Relaxed structures: Pm-3m BaNbO3(110) on P4/mbm Nb3Si2(110)

4 cells of BaNbO3(110) on 3 of Nb3Si2(110), with [1-1-2] along [1-11]; the film is strained by +4.8% and +0.7% in the plane and −1.8% along its normal. The learned potential PET-MAD placed the film on the substrate, for up to three pairs of terminations. DFT then relaxed up to 6 Å on each side of the interface, with the rest of the substrate held and the rest of the film rigid, and the same atoms of each slab alone.

The interface (16 Ba, 70 Nb, 48 O and 36 Si atoms), relaxed in r2SCAN+rVV10:
170
Lattice="3.4974 9.5031 0 -10.4923 0 0 0 0 38.4" pbc="T T F"
Si -6.996 5.939 6.713
Si -3.499 5.939 6.713
Si -0.001 5.939 6.713
Si -6.994 8.319 6.712
Si -3.497 8.319 6.712
Si 0 8.319 6.712
Nb -8.743 0.672 7.106
Nb -5.246 0.672 7.106
Nb -1.748 0.672 7.106
Nb -8.745 4.081 7.105
Nb -5.247 4.081 7.105
Nb -1.75 4.081 7.105
Si -6.995 2.375 7.926
Si -3.498 2.375 7.926
Si 0 2.375 7.926
Nb -5.246 7.127 8.419
Nb -1.749 7.127 8.419
Nb 1.749 7.127 8.419
Nb -6.995 0.001 9.188
Nb -3.498 0.001 9.188
Nb 0 0.001 9.188
Nb -6.997 4.751 9.187
Nb -3.499 4.751 9.187
Nb -0.002 4.751 9.187
Nb -8.744 2.379 9.967
Nb -5.247 2.379 9.967
Nb -1.749 2.379 9.967
Si -6.996 7.128 10.352
Si -3.498 7.128 10.352
Si -0.001 7.128 10.352
Si -6.995 1.167 11.557
Si -3.497 1.167 11.557
Si 0 1.167 11.557
Si -6.995 3.585 11.557
Si -3.497 3.585 11.557
Si 0 3.585 11.557
Nb -5.246 5.495 11.557
Nb -1.749 5.495 11.557
Nb 1.749 5.495 11.557
Nb -5.246 8.759 11.557
Nb -1.749 8.759 11.557
Nb 1.749 8.759 11.557
Si -6.995 7.127 12.766
Si -3.497 7.127 12.766
Si 0 7.127 12.766
Nb -8.744 2.376 13.189
Nb -5.246 2.376 13.189
Nb -1.749 2.376 13.189
Nb -6.995 0 13.933
Nb -3.497 0 13.933
Nb 0 0 13.933
Nb -6.995 4.752 13.933
Nb -3.497 4.752 13.933
Nb 0 4.752 13.933
Nb -5.253 7.128 14.637
Nb -1.724 7.144 14.669
Nb 1.747 7.131 14.683
Si -7 2.367 15.111
Si -3.51 2.376 15.108
Si -0.001 2.37 15.103
Nb -8.744 0.717 16.263
Nb -5.271 0.735 16.317
Nb -1.76 0.761 16.277
Nb -8.755 4.016 16.284
Nb -5.281 4.012 16.266
Nb -1.745 4.004 16.272
Si -3.476 5.878 16.275
Si 0.018 5.928 16.337
Si -3.471 8.339 16.282
Si -7.006 8.365 16.325
Si -7.01 5.914 16.36
Si 0.016 8.364 16.373
Si -3.571 2.346 17.495
Si -7.112 2.363 17.527
Si 0.043 2.35 17.507
Nb -5.187 7.146 17.71
Nb -1.746 7.087 17.851
Nb 1.798 7.218 17.961
Nb -3.585 4.697 18.679
Nb 0.211 4.701 18.724
Nb -3.443 9.449 18.731
Nb -0.088 0.054 18.843
Nb -7.091 4.711 18.839
Nb -3.661 0.024 18.889
Nb -5.399 2.421 19.232
Nb -1.786 2.472 19.195
Nb -8.839 2.241 19.512
Si -6.508 7.114 19.737
Si -3.513 7.031 19.754
Si -0.013 7.109 19.823
O -8.798 4.339 20.241
O -5.127 0.467 20.424
O -1.741 2.551 21.161
O -5.82 7.308 21.263
Nb -0.508 1.173 21.64
O -9.363 2.276 21.711
Nb -7.595 3.708 21.804
Nb -0.842 8.533 21.856
Ba -7.693 0.029 22.045
Ba -0.863 4.881 22.044
O -2.656 0.026 22.076
Nb -4.415 6.119 22.095
Ba -4.128 2.472 22.161
O -5.921 4.827 22.209
O -2.472 7.35 22.152
Ba 2.323 7.254 22.154
O -10.333 0.036 23.229
O -6.899 2.492 23.302
O -5.202 0.209 23.447
O -3.325 4.879 23.356
O 1.745 4.857 23.352
O 0.004 7.269 23.473
O -5 7.206 23.643
O -1.671 2.496 23.688
Ba 0.921 2.534 24.717
Ba -2.56 0.176 24.808
Nb -6.086 1.362 24.838
Nb 0.887 6.1 24.849
Ba -2.505 7.306 24.847
O -7.829 0.198 24.861
O -4.341 2.578 24.886
Nb -2.555 3.719 24.858
Ba -6.114 4.905 24.873
O -0.817 4.924 24.891
O 2.678 7.283 24.861
Nb -6.048 8.471 24.862
O -5.204 0.179 26.276
O 0.042 0.179 26.276
O -6.953 2.555 26.276
O -1.707 2.555 26.276
O -3.456 4.931 26.276
O 1.79 4.931 26.276
O -5.204 7.306 26.276
O 0.042 7.306 26.276
Ba -7.806 0.147 27.692
O -2.58 0.18 27.723
Nb -0.828 1.361 27.704
Ba -4.309 2.523 27.692
O 0.917 2.555 27.723
Nb -7.823 3.737 27.704
O -6.077 4.931 27.723
Ba -0.811 4.898 27.692
Nb -4.326 6.113 27.704
Ba -7.806 7.274 27.692
O -2.58 7.307 27.723
Nb -0.828 8.489 27.704
O -10.405 0.087 28.99
O -6.907 2.463 28.99
O -3.41 4.839 28.99
O 0.087 7.215 28.99
O -5.134 0.103 29.224
O -1.637 2.479 29.224
O -8.631 4.854 29.224
O -5.134 7.23 29.224
O -7.839 0.165 30.488
Nb -6.131 1.542 30.519
O -4.341 2.541 30.488
Nb -2.634 3.918 30.519
O -0.844 4.917 30.488
Nb 0.864 6.294 30.519
O 2.653 7.293 30.488
Nb -6.131 8.669 30.519
Ba -2.518 0.222 30.641
Ba -9.513 2.598 30.641
Ba -6.016 4.974 30.641
Ba -2.518 7.349 30.641
O 0.032 0.272 31.712
O -6.963 2.647 31.712
O -3.465 5.023 31.712
O 0.032 7.399 31.712

The strained slab of Pm-3m BaNbO3(110) alone (16 Ba, 16 Nb and 48 O atoms), relaxed in r2SCAN+rVV10:
80
Lattice="3.4974 9.5031 0 -10.4923 0 0 0 0 24" pbc="T T F"
O -5.247 0.241 6.587
O -1.749 2.617 6.587
O 1.748 4.993 6.587
O -5.247 7.369 6.587
Ba -7.774 0.224 7.629
Ba -4.277 2.601 7.629
Ba -0.78 4.977 7.628
Ba -7.775 7.352 7.629
O -2.604 0.084 7.782
Nb -0.842 1.553 7.751
O 0.894 2.46 7.783
Nb -7.837 3.929 7.751
O -6.101 4.836 7.782
Nb -4.34 6.304 7.751
O -2.604 7.212 7.782
Nb -0.842 8.681 7.751
O -10.389 0.066 9.078
O -6.892 2.441 9.078
O -3.395 4.817 9.079
O 0.103 7.193 9.078
O -5.184 0.004 9.311
O -1.687 2.38 9.311
O -8.681 4.756 9.311
O -5.184 7.131 9.311
O -7.846 0.137 10.546
O -4.348 2.513 10.546
O -0.851 4.889 10.546
O 2.647 7.265 10.546
Ba -2.567 0.121 10.602
Nb -6.098 1.324 10.566
Ba -9.562 2.497 10.602
Nb -2.6 3.7 10.566
Ba -6.065 4.872 10.602
Nb 0.897 6.076 10.566
Ba -2.567 7.248 10.601
Nb -6.098 8.451 10.566
O -5.226 0.147 11.999
O 0.02 0.147 11.999
O -6.975 2.523 11.999
O -1.729 2.523 11.999
O -3.477 4.899 11.999
O 1.769 4.899 11.999
O -5.226 7.274 11.999
O 0.02 7.274 11.999
Ba -7.828 0.115 13.415
O -2.602 0.148 13.446
Nb -0.85 1.33 13.427
Ba -4.33 2.491 13.415
O 0.896 2.524 13.446
Nb -7.845 3.705 13.427
O -6.099 4.899 13.446
Ba -0.833 4.867 13.415
Nb -4.347 6.081 13.427
Ba 2.664 7.242 13.415
O -2.602 7.275 13.446
Nb -0.85 8.457 13.427
O -10.426 0.055 14.713
O -6.929 2.431 14.713
O -3.432 4.807 14.713
O 0.066 7.183 14.713
O -5.156 0.071 14.948
O -1.658 2.447 14.948
O -8.653 4.823 14.948
O -5.156 7.198 14.948
O -7.86 0.134 16.212
Nb -6.153 1.51 16.242
O -4.363 2.509 16.212
Nb -2.655 3.886 16.242
O -0.866 4.885 16.212
Nb 0.842 6.262 16.242
O 2.632 7.261 16.212
Nb -6.153 8.637 16.242
Ba -2.54 0.19 16.364
Ba -9.535 2.566 16.364
Ba -6.037 4.942 16.364
Ba -2.54 7.318 16.364
O 0.011 0.24 17.435
O -6.984 2.615 17.435
O -3.487 4.991 17.435
O 0.011 7.367 17.435

The interface (16 Ba, 70 Nb, 48 O and 36 Si atoms), relaxed in r2SCAN+rVV10:
170
Lattice="3.4974 9.5031 0 -10.4923 0 0 0 0 38.4" pbc="T T F"
Si -7.005 7.126 6.532
Si -3.507 7.126 6.532
Si -0.01 7.126 6.532
Nb -8.741 2.376 7.119
Nb -5.243 2.376 7.119
Nb -1.746 2.376 7.119
Nb -6.997 0.04 7.619
Nb -3.499 0.04 7.619
Nb -0.002 0.04 7.619
Nb -6.992 4.71 7.622
Nb -3.495 4.71 7.622
Nb 0.003 4.71 7.622
Nb -5.247 7.131 8.483
Nb -1.749 7.131 8.483
Nb 1.748 7.131 8.483
Si -6.993 2.374 8.873
Si -3.496 2.374 8.873
Si 0.002 2.374 8.873
Si -6.994 5.907 10.008
Si -3.497 5.907 10.008
Si 0.001 5.907 10.008
Si -6.995 8.349 10.009
Si -3.498 8.349 10.009
Si 0 8.349 10.009
Nb -8.743 0.753 10.066
Nb -5.246 0.753 10.066
Nb -1.748 0.753 10.066
Nb -8.741 4.001 10.067
Nb -5.244 4.001 10.067
Nb -1.746 4.001 10.067
Si -6.995 2.376 11.24
Si -3.497 2.376 11.24
Si 0 2.376 11.24
Nb -5.247 7.128 11.668
Nb -1.749 7.128 11.668
Nb 1.748 7.128 11.668
Nb -6.995 0 12.391
Nb -3.497 0 12.391
Nb 0 0 12.391
Nb -6.995 4.752 12.391
Nb -3.497 4.752 12.391
Nb 0 4.752 12.391
Nb -8.744 2.376 13.134
Nb -5.246 2.376 13.134
Nb -1.749 2.376 13.134
Si -6.995 7.127 13.557
Si -3.497 7.127 13.557
Si 0 7.127 13.557
Si -6.995 1.167 14.766
Si -3.497 1.167 14.766
Si 0 1.167 14.766
Si -6.995 3.585 14.766
Si -3.497 3.585 14.766
Si 0 3.585 14.766
Nb -5.246 5.495 14.766
Nb -1.749 5.495 14.766
Nb 1.749 5.495 14.766
Nb -5.246 8.759 14.766
Nb -1.749 8.759 14.766
Nb 1.749 8.759 14.766
Si -3.471 7.123 15.947
Si -7.022 7.136 15.95
Si 0.004 7.13 15.98
Nb -8.742 2.368 16.429
Nb -5.245 2.384 16.418
Nb -1.746 2.36 16.425
Nb -6.986 0.058 17.081
Nb -6.966 4.709 17.076
Nb -10.468 0.013 17.194
Nb -3.53 0.002 17.156
Nb -3.524 4.721 17.185
Nb -0.017 4.775 17.166
Nb -5.235 7.153 17.745
Nb -1.757 7.087 17.868
Nb 1.757 7.121 17.855
Si -3.501 2.317 18.43
Si 0.034 2.449 18.45
Si -7.003 2.358 18.468
Nb -5.297 0.673 19.313
Nb -1.608 0.696 19.321
Nb -8.633 4.12 19.312
Nb -1.928 4.117 19.336
Si -6.839 5.913 19.306
Si -3.573 8.38 19.285
Si -0.007 8.265 19.513
Nb -8.738 0.745 19.574
Nb -5.232 3.819 19.589
Si -3.62 6.019 19.589
Si -0.031 5.942 19.713
Si -6.918 8.268 19.682
O -0.831 8.805 20.954
O -4.342 6.354 21.137
O -1.362 1.377 21.229
O -8.265 3.879 21.304
Nb -7.027 2.45 21.572
O -8.832 1.181 21.711
O -5.283 3.758 21.772
Nb -0.147 0.03 21.904
Nb -3.346 4.885 21.974
Ba -3.637 1.447 22.278
Ba -0.087 3.544 22.273
Ba -6.978 6.003 22.328
Nb -0.067 7.319 22.303
O 1.655 8.286 22.313
O -1.793 6.14 22.384
Ba -3.489 8.434 22.371
O -6.209 1.372 23.368
O -2.689 3.679 23.525
O -6.14 8.434 23.52
O 0.778 6.043 23.575
O -0.956 8.462 23.677
O -0.912 1.318 23.784
O -7.973 3.727 23.833
O -4.492 6.069 23.801
Ba -8.834 1.369 24.897
Ba -5.408 3.73 24.918
Nb -1.861 2.532 25.034
Nb 1.627 4.902 25.043
Nb -5.357 7.316 25.03
Ba 1.694 8.514 25.031
Nb -5.361 0.212 25.054
O -3.626 1.388 25.056
O -0.127 3.766 25.076
Ba -1.897 6.086 25.06
O -7.128 6.159 25.085
O -3.633 8.532 25.08
O -6.25 1.389 26.466
O -1.004 1.389 26.466
O -7.998 3.765 26.466
O -2.752 3.765 26.466
O -4.501 6.141 26.466
O 0.745 6.141 26.466
O -6.25 8.517 26.466
O -1.004 8.517 26.466
Nb -0.125 0.196 27.895
O -8.871 1.39 27.914
Ba -3.605 1.357 27.883
Nb -7.12 2.572 27.895
Ba -0.108 3.733 27.883
O -5.374 3.766 27.914
Nb -3.622 4.948 27.895
Ba -7.103 6.109 27.883
O -1.877 6.142 27.914
Nb -0.125 7.324 27.895
Ba -3.605 8.485 27.883
O 1.621 8.518 27.914
O -6.204 1.298 29.181
O -2.707 3.674 29.181
O 0.791 6.049 29.181
O -6.204 8.425 29.181
O -0.933 1.313 29.415
O -7.928 3.689 29.415
O -4.431 6.065 29.415
O -0.933 8.441 29.415
Nb -5.428 0.377 30.709
O -3.638 1.376 30.679
Nb -1.93 2.752 30.709
O -0.141 3.752 30.679
Nb 1.567 5.128 30.709
O -7.135 6.127 30.679
Nb -5.428 7.504 30.709
O -3.638 8.503 30.679
Ba -8.81 1.433 30.832
Ba -5.312 3.808 30.832
Ba -1.815 6.184 30.832
Ba 1.683 8.56 30.832
O -6.259 1.482 31.902
O -2.762 3.858 31.902
O 0.736 6.234 31.902
O -6.259 8.609 31.902

The interface (16 Ba, 70 Nb, 48 O and 36 Si atoms), relaxed in r2SCAN+rVV10:
170
Lattice="3.4974 9.5031 0 -10.4923 0 0 0 0 40.32" pbc="T T F"
Si -6.995 6.14 7.072
Si -3.497 6.14 7.072
Si 0 6.14 7.072
Nb -8.743 4.236 7.285
Nb -5.245 4.236 7.285
Nb -1.748 4.236 7.285
Si -6.995 2.38 8.044
Si -3.497 2.38 8.044
Si 0 2.38 8.044
Nb -5.246 7.166 8.718
Nb -1.748 7.166 8.718
Nb 1.749 7.166 8.718
Nb -6.993 0.028 9.292
Nb -3.495 0.028 9.292
Nb 0.002 0.028 9.292
Nb -6.997 4.78 9.394
Nb -3.499 4.78 9.394
Nb -0.002 4.78 9.394
Nb -8.743 2.35 10.073
Nb -5.246 2.35 10.073
Nb -1.748 2.35 10.073
Si -6.996 7.174 10.539
Si -3.498 7.174 10.539
Si -0.001 7.174 10.539
Si -6.994 1.168 11.676
Si -3.496 1.168 11.676
Si 0.001 1.168 11.676
Si -6.994 3.56 11.707
Si -3.497 3.56 11.707
Si 0 3.56 11.707
Nb -5.245 5.499 11.749
Nb -1.748 5.499 11.749
Nb 1.75 5.499 11.749
Nb -5.245 8.775 11.747
Nb -1.747 8.775 11.747
Nb 1.75 8.775 11.747
Si -6.995 7.127 12.907
Si -3.497 7.127 12.907
Si 0 7.127 12.907
Nb -8.744 2.376 13.33
Nb -5.246 2.376 13.33
Nb -1.749 2.376 13.33
Nb -6.995 0 14.074
Nb -3.497 0 14.074
Nb 0 0 14.074
Nb -6.995 4.752 14.074
Nb -3.497 4.752 14.074
Nb 0 4.752 14.074
Nb -5.246 7.127 14.818
Nb -1.749 7.127 14.818
Nb 1.749 7.127 14.818
Si -6.995 2.376 15.24
Si -3.497 2.376 15.24
Si 0 2.376 15.24
Nb -8.74 0.734 16.399
Nb -5.247 0.742 16.418
Nb -1.755 0.745 16.409
Nb -8.749 4.016 16.43
Nb -5.249 4.013 16.416
Nb -1.746 4.004 16.431
Si -3.487 5.938 16.423
Si -6.995 5.941 16.459
Si -0.004 5.933 16.479
Si -6.997 8.349 16.497
Si -3.493 8.349 16.463
Si 0.007 8.343 16.478
Si -7.027 2.316 17.616
Si -3.513 2.324 17.634
Si 0.012 2.324 17.632
Nb -5.205 7.148 18.083
Nb 1.755 7.133 18.123
Nb -1.757 7.175 18.087
Nb -3.502 4.766 18.723
Nb -6.93 4.706 18.787
Nb -0.048 4.694 18.826
Nb -3.547 9.448 18.892
Nb -0.02 9.461 18.901
Nb -6.977 9.483 18.961
Nb -1.757 2.247 19.41
Nb -8.736 2.345 19.45
Nb -5.307 2.305 19.415
Si -0.127 7.114 20.147
Si -6.813 7.161 20.082
Si -3.449 7.112 20.205
Si -3.539 3.363 20.836
Nb 1.89 5.536 20.814
Nb -1.794 5.195 20.921
Nb -5.233 5.322 21.146
Si 0.081 1.344 21.185
Si -7.106 3.464 21.185
O -4.811 1.024 22.322
O -1.188 3.929 22.533
O -4.695 8.437 22.543
O 1.973 6.101 22.711
Nb -3.764 7.067 23.199
O -5.544 5.789 23.278
Ba -7.273 8.338 23.336
Ba -7.377 1.15 23.416
Nb -7.354 4.7 23.444
Nb -0.344 2.541 23.516
Nb -3.992 0.121 23.628
O -2.254 1.103 23.677
O -9.121 3.471 23.744
O -1.992 8.179 23.655
Ba -3.777 3.44 23.809
Ba -0.333 6.022 23.791
O -9.995 1.112 24.94
O -6.411 3.492 24.933
O -3.004 5.825 24.93
O 0.577 8.243 24.99
O -4.755 1.077 25.112
O -1.275 3.464 25.155
O -8.169 5.858 25.212
O -4.788 8.239 25.154
Ba -5.625 5.955 26.332
Ba -2.085 1.131 26.423
O -7.421 1.193 26.419
Ba -9.137 3.553 26.43
Nb 1.404 7.117 26.421
Ba -2.223 8.271 26.39
Nb -5.636 9.491 26.37
Nb -5.69 2.387 26.472
O -3.908 3.56 26.508
Nb -2.166 4.733 26.463
O -0.401 5.928 26.476
O -7.396 8.315 26.451
O -10.031 1.194 27.86
O -4.785 1.194 27.86
O -6.534 3.57 27.86
O -1.287 3.57 27.86
O -8.282 5.946 27.86
O -3.036 5.946 27.86
O -4.785 8.322 27.86
O 0.461 8.322 27.86
Nb -3.906 0.001 29.289
Ba -7.387 1.162 29.277
O -2.16 1.195 29.308
Nb -0.409 2.377 29.289
Ba -3.889 3.538 29.277
O -9.155 3.571 29.308
Nb -7.404 4.752 29.289
O -5.658 5.947 29.308
Ba -0.392 5.914 29.277
Nb -3.906 7.128 29.289
Ba -7.387 8.289 29.277
O -2.16 8.322 29.308
O -9.985 1.103 30.575
O -6.488 3.478 30.575
O -2.99 5.854 30.575
O 0.507 8.23 30.575
O -4.714 1.118 30.809
O -1.217 3.494 30.809
O -8.212 5.87 30.809
O -4.714 8.245 30.809
Nb -9.209 0.182 32.103
O -7.419 1.181 32.073
Nb -5.711 2.557 32.103
O -3.922 3.556 32.073
Nb -2.214 4.933 32.103
O -0.424 5.932 32.073
Nb 1.283 7.309 32.103
O -7.419 8.308 32.073
Ba -2.099 1.237 32.226
Ba -9.093 3.613 32.226
Ba -5.596 5.989 32.226
Ba -2.099 8.365 32.226
O 0.452 1.287 33.297
O -6.543 3.663 33.297
O -3.046 6.038 33.297
O 0.452 8.414 33.297
